Relaxed point defects in AlScIr2 (Fm-3m)

Each is one defect in a periodic cell, named by the atoms that it adds and removes. Nearby atoms may have rearranged, and its site needn't be the most stable one. Unless it was free, the lattice is the bulk crystal's, which may come from another functional.

One Al vacancy (Al15Ir32Sc16), relaxed in r2SCAN:
63
Lattice="-6.2004 6.2004 -6.2004 6.2004 6.2004 -6.2004 6.2004 -6.2004 -6.2004" pbc="T T T"
Ir 4.654 4.654 -13.949
Al 3.093 3.093 -12.401
Sc 6.2 3.1 -12.401
Sc 3.1 6.2 -12.401
Ir 4.652 1.546 -10.855
Ir 7.749 1.546 -10.855
Ir 1.546 4.652 -10.855
Ir 4.654 4.654 -10.852
Ir 1.546 7.749 -10.855
Ir 1.567 1.567 -10.834
Sc 0 0 -9.358
Al 3.093 0 -9.308
Sc 6.2 0 -9.301
Al 9.308 0 -9.308
Al 0 3.093 -9.308
Sc 3.1 3.1 -9.301
Al 6.2 3.107 -9.293
Sc 0 6.2 -9.301
Al 3.107 6.2 -9.293
Al 0 9.308 -9.308
Ir 4.633 4.633 -7.768
Ir 1.546 -1.546 -7.749
Ir 4.654 -1.548 -7.747
Ir 7.747 -1.548 -7.747
Ir -1.546 1.546 -7.749
Ir 1.546 1.546 -7.749
Ir 4.654 1.548 -7.747
Ir 7.747 1.548 -7.747
Ir -1.548 4.654 -7.747
Ir 1.548 4.654 -7.747
Ir -1.548 7.747 -7.747
Ir 1.548 7.747 -7.747
Sc 6.2 -3.158 -6.2
Al 3.107 -3.107 -6.2
Al 0 0 -6.2
Sc 3.1 0 -6.2
Al 6.2 0 -6.2
Al -3.107 3.107 -6.2
Sc 0 3.1 -6.2
Al 3.107 3.107 -6.2
Sc 6.2 3.158 -6.2
Sc -3.158 6.2 -6.2
Al 0 6.2 -6.2
Sc 3.158 6.2 -6.2
Ir 1.546 -1.546 -4.652
Ir 4.654 -1.548 -4.654
Ir -1.546 1.546 -4.652
Ir 1.546 1.546 -4.652
Ir 4.654 1.548 -4.654
Ir -1.548 4.654 -4.654
Ir 1.548 4.654 -4.654
Ir 4.633 -4.633 -4.633
Ir -4.633 4.633 -4.633
Ir 4.633 4.633 -4.633
Sc 3.1 -3.1 -3.1
Al 3.093 0 -3.093
Sc -3.1 3.1 -3.1
Al 0 3.093 -3.093
Sc 3.1 3.1 -3.1
Sc 0 0 -3.042
Ir 1.567 -1.567 -1.567
Ir -1.567 1.567 -1.567
Ir 1.567 1.567 -1.567
